Relaxed structures from a DFT study of trisilylamine adsorbed on bare Ir(111)

They can include metastable forms and reference structures, such as a clean host or a free molecule. Learned potentials proposed many of the starting structures, and made any amorphous part.

A slab (H9Ir64NSi3), relaxed in r2SCAN+rVV10 with the first 32 atoms held:
77
Lattice="10.8437 0 0 -5.4218 9.3909 0 0 0 28" pbc="T T F"
Ir 0 1.565 5
Ir 2.711 1.565 5
Ir 5.422 1.565 5
Ir 8.133 1.565 5
Ir -1.355 3.913 5
Ir 1.355 3.913 5
Ir 4.066 3.913 5
Ir 6.777 3.913 5
Ir -2.711 6.261 5
Ir 0 6.261 5
Ir 2.711 6.261 5
Ir 5.422 6.261 5
Ir -4.066 8.608 5
Ir -1.355 8.608 5
Ir 1.355 8.608 5
Ir 4.066 8.608 5
Ir 1.355 0.783 7.213
Ir 4.066 0.783 7.213
Ir 6.777 0.783 7.213
Ir 9.488 0.783 7.213
Ir 0 3.13 7.213
Ir 2.711 3.13 7.213
Ir 5.422 3.13 7.213
Ir 8.133 3.13 7.213
Ir -1.355 5.478 7.213
Ir 1.355 5.478 7.213
Ir 4.066 5.478 7.213
Ir 6.777 5.478 7.213
Ir -2.711 7.826 7.213
Ir 0 7.826 7.213
Ir 2.711 7.826 7.213
Ir 5.422 7.826 7.213
Ir 1.362 2.343 9.383
Ir 4.08 2.338 9.384
Ir -1.355 2.358 9.401
Ir 6.786 2.356 9.396
Ir -2.713 4.705 9.394
Ir -0.013 4.697 9.389
Ir 2.716 4.7 9.389
Ir 5.441 4.704 9.408
Ir -4.054 7.036 9.401
Ir -1.355 7.039 9.397
Ir 4.086 7.038 9.4
Ir 1.353 7.053 9.395
Ir -5.414 9.38 9.399
Ir -2.704 9.37 9.409
Ir 0.003 9.378 9.415
Ir 2.719 9.386 9.397
Ir 8.137 1.547 11.549
Ir 2.71 1.6 11.549
Ir 1.378 3.92 11.549
Ir 4.032 3.9 11.543
Ir -2.714 6.258 11.532
Ir 0 1.569 11.555
Ir 5.414 1.574 11.55
Ir 0.044 6.238 11.622
Ir 2.688 6.255 11.561
Ir 1.394 8.623 11.645
Ir 4.044 8.63 11.55
Ir -1.285 3.869 11.777
Ir 6.719 3.86 11.787
Ir 5.341 6.247 11.784
Ir -4.085 8.68 11.765
Ir -1.347 8.673 11.763
H 6.116 3.543 13.224
H -0.666 3.635 13.227
H 4.748 5.919 13.222
H 1.487 8.679 13.229
H -4.086 9.385 13.192
H -1.379 9.207 13.266
Si 8.145 4.462 13.52
Si -1.061 7.082 13.474
Si 6.622 7.153 13.511
N -2.668 6.254 13.735
H -0.517 7.374 14.824
H 8.146 3.849 14.869
H 6.104 7.466 14.864

A slab (H9Ir64NSi3), relaxed in r2SCAN+rVV10 with the first 32 atoms held:
77
Lattice="10.8437 0 0 -5.4218 9.3909 0 0 0 28" pbc="T T F"
Ir 0 1.565 5
Ir 2.711 1.565 5
Ir 5.422 1.565 5
Ir 8.133 1.565 5
Ir -1.355 3.913 5
Ir 1.355 3.913 5
Ir 4.066 3.913 5
Ir 6.777 3.913 5
Ir -2.711 6.261 5
Ir 0 6.261 5
Ir 2.711 6.261 5
Ir 5.422 6.261 5
Ir -4.066 8.608 5
Ir -1.355 8.608 5
Ir 1.355 8.608 5
Ir 4.066 8.608 5
Ir 1.355 0.783 7.213
Ir 4.066 0.783 7.213
Ir 6.777 0.783 7.213
Ir 9.488 0.783 7.213
Ir 0 3.13 7.213
Ir 2.711 3.13 7.213
Ir 5.422 3.13 7.213
Ir 8.133 3.13 7.213
Ir -1.355 5.478 7.213
Ir 1.355 5.478 7.213
Ir 4.066 5.478 7.213
Ir 6.777 5.478 7.213
Ir -2.711 7.826 7.213
Ir 0 7.826 7.213
Ir 2.711 7.826 7.213
Ir 5.422 7.826 7.213
Ir -1.347 2.347 9.395
Ir 1.366 2.346 9.38
Ir 4.074 2.333 9.384
Ir 6.785 2.347 9.377
Ir -2.7 4.702 9.381
Ir 0.001 4.703 9.379
Ir 2.707 4.706 9.378
Ir 5.437 4.704 9.377
Ir -4.048 7.047 9.419
Ir -1.35 7.029 9.432
Ir 1.349 7.045 9.422
Ir 4.072 7.043 9.391
Ir -2.706 9.369 9.41
Ir 0.006 9.371 9.414
Ir 2.716 9.377 9.385
Ir 5.429 9.377 9.385
Ir -0.005 1.585 11.55
Ir 8.139 1.581 11.547
Ir -1.349 3.877 11.542
Ir 1.38 3.893 11.55
Ir 4.072 3.922 11.549
Ir 6.76 3.9 11.543
Ir 2.712 1.608 11.553
Ir 5.426 1.612 11.558
Ir 2.755 6.235 11.56
Ir 5.391 6.239 11.558
Ir 4.068 8.602 11.552
Ir -1.356 8.674 11.602
Ir -2.721 6.19 11.76
Ir 0.031 6.192 11.752
Ir -4.103 8.661 11.789
Ir 1.39 8.656 11.779
H -2.693 5.486 13.193
H 0.036 5.477 13.181
H 1.963 9.14 13.185
H -4.658 9.15 13.198
Si -2.933 7.657 13.525
Si 0.217 7.659 13.521
N -1.358 8.481 13.834
H 2.843 1.405 14.268
H 5.294 1.398 14.275
Si 4.065 0.655 14.663
H 0.813 7.374 14.848
H -3.527 7.368 14.852
H 4.061 0.387 16.126

A slab (H9Ir64NSi3), relaxed in rev-vdW-DF2 with the first 32 atoms held:
77
Lattice="10.9141 0 0 -5.4571 9.4519 0 0 0 28.182" pbc="T T F"
Ir 0 1.575 5.033
Ir 2.729 1.575 5.033
Ir 5.457 1.575 5.033
Ir 8.186 1.575 5.033
Ir -1.364 3.938 5.033
Ir 1.364 3.938 5.033
Ir 4.092 3.938 5.033
Ir 6.821 3.938 5.033
Ir -2.729 6.302 5.033
Ir 0 6.302 5.033
Ir 2.729 6.302 5.033
Ir 5.457 6.302 5.033
Ir -4.092 8.664 5.033
Ir -1.364 8.664 5.033
Ir 1.364 8.664 5.033
Ir 4.092 8.664 5.033
Ir 1.364 0.788 7.26
Ir 4.092 0.788 7.26
Ir 6.821 0.788 7.26
Ir 9.55 0.788 7.26
Ir 0 3.15 7.26
Ir 2.729 3.15 7.26
Ir 5.457 3.15 7.26
Ir 8.186 3.15 7.26
Ir -1.364 5.514 7.26
Ir 1.364 5.514 7.26
Ir 4.092 5.514 7.26
Ir 6.821 5.514 7.26
Ir -2.729 7.877 7.26
Ir 0 7.877 7.26
Ir 2.729 7.877 7.26
Ir 5.457 7.877 7.26
Ir 6.828 2.354 9.448
Ir 2.716 4.726 9.446
Ir 5.458 4.727 9.45
Ir -1.358 2.372 9.457
Ir 1.365 2.363 9.46
Ir 4.091 2.355 9.45
Ir -2.708 4.736 9.472
Ir 0.001 4.723 9.461
Ir -4.076 7.083 9.462
Ir -1.361 7.089 9.464
Ir 1.365 7.087 9.453
Ir 4.085 7.097 9.458
Ir -5.453 9.446 9.456
Ir -2.729 9.449 9.46
Ir 0.004 9.432 9.467
Ir 2.726 9.437 9.476
Ir -0.025 1.55 11.623
Ir 5.472 1.614 11.625
Ir 8.176 1.588 11.626
Ir 6.786 3.929 11.625
Ir 4.115 3.959 11.622
Ir -0.005 6.301 11.598
Ir 5.434 6.294 11.639
Ir -4.135 8.671 11.623
Ir 2.729 1.581 11.717
Ir 2.767 6.272 11.698
Ir 4.121 8.675 11.716
Ir 1.406 3.919 11.787
Ir -1.381 8.703 11.767
Ir 1.363 8.732 11.843
Ir -1.423 3.893 11.869
Ir -2.808 6.289 11.867
H 3.542 0.476 12.912
H 2.153 2.802 12.926
H -2.017 3.6 13.329
H -3.377 5.947 13.325
H 4.211 8.725 13.316
H 1.278 9.325 13.334
Si 0.063 4.502 13.599
Si 1.665 7.132 13.566
Si -1.5 7.25 13.591
N 0.044 6.308 13.81
H 2.211 7.431 14.924
H 0.077 3.88 14.958
H -2.021 7.577 14.953

A slab (H9Ir64NSi3), relaxed in vdW-DF2 with the first 32 atoms held:
77
Lattice="11.2731 0 0 -5.6365 9.7628 0 0 0 29.1088" pbc="T T F"
Ir 0 1.627 5.198
Ir 2.818 1.627 5.198
Ir 5.637 1.627 5.198
Ir 8.455 1.627 5.198
Ir -1.409 4.068 5.198
Ir 1.409 4.068 5.198
Ir 4.227 4.068 5.198
Ir 7.045 4.068 5.198
Ir -2.818 6.509 5.198
Ir 0 6.509 5.198
Ir 2.818 6.509 5.198
Ir 5.637 6.509 5.198
Ir -4.227 8.949 5.198
Ir -1.409 8.949 5.198
Ir 1.409 8.949 5.198
Ir 4.227 8.949 5.198
Ir 1.409 0.814 7.499
Ir 4.227 0.814 7.499
Ir 7.045 0.814 7.499
Ir 9.864 0.814 7.499
Ir 0 3.254 7.499
Ir 2.818 3.254 7.499
Ir 5.637 3.254 7.499
Ir 8.455 3.254 7.499
Ir -1.409 5.695 7.499
Ir 1.409 5.695 7.499
Ir 4.227 5.695 7.499
Ir 7.045 5.695 7.499
Ir -2.818 8.136 7.499
Ir 0 8.136 7.499
Ir 2.818 8.136 7.499
Ir 5.637 8.136 7.499
Ir 1.408 2.444 9.77
Ir 4.221 2.43 9.754
Ir 7.053 2.431 9.751
Ir -1.401 2.458 9.764
Ir -2.797 4.896 9.777
Ir -0.005 4.883 9.765
Ir 2.799 4.883 9.753
Ir 5.636 4.889 9.753
Ir -4.204 7.316 9.769
Ir -1.407 7.32 9.768
Ir 1.404 7.324 9.759
Ir 4.213 7.335 9.766
Ir -0.001 9.739 9.778
Ir 2.812 9.742 9.787
Ir -2.818 9.759 9.772
Ir 5.638 9.757 9.76
Ir -0.017 6.503 11.947
Ir -0.038 1.599 11.99
Ir 8.442 1.644 12.002
Ir 5.656 1.671 11.994
Ir 4.248 4.1 11.994
Ir 7.013 4.065 11.994
Ir 5.605 6.503 12.017
Ir -4.281 8.953 11.991
Ir 2.815 1.631 12.119
Ir 2.854 6.476 12.109
Ir 4.262 8.965 12.121
Ir 1.457 4.043 12.242
Ir -1.431 8.99 12.21
Ir -1.476 4.015 12.347
Ir 1.408 9.033 12.305
Ir -2.914 6.501 12.353
H 3.604 0.46 13.318
H 2.188 2.865 13.337
H 4.337 9.005 13.731
H -2.085 3.714 13.801
H -3.502 6.174 13.81
H 1.318 9.647 13.788
Si 1.702 7.344 13.992
Si -1.497 7.479 14.039
Si 0.076 4.687 14.051
N 0.062 6.516 14.211
H 0.089 4.117 15.42
H 2.236 7.606 15.352
H -1.964 7.79 15.413
